Relaxed crystal structures

TbGa (Cmcm), relaxed in r2SCAN:
{"group": "Cmcm", "cell": {"a": 4.336, "b": 10.893, "c": 4.068}, "sites": [["Tb", "4c", 0, 0.1391, 0.25], ["Ga", "4c", 0, 0.4259, 0.25]]}
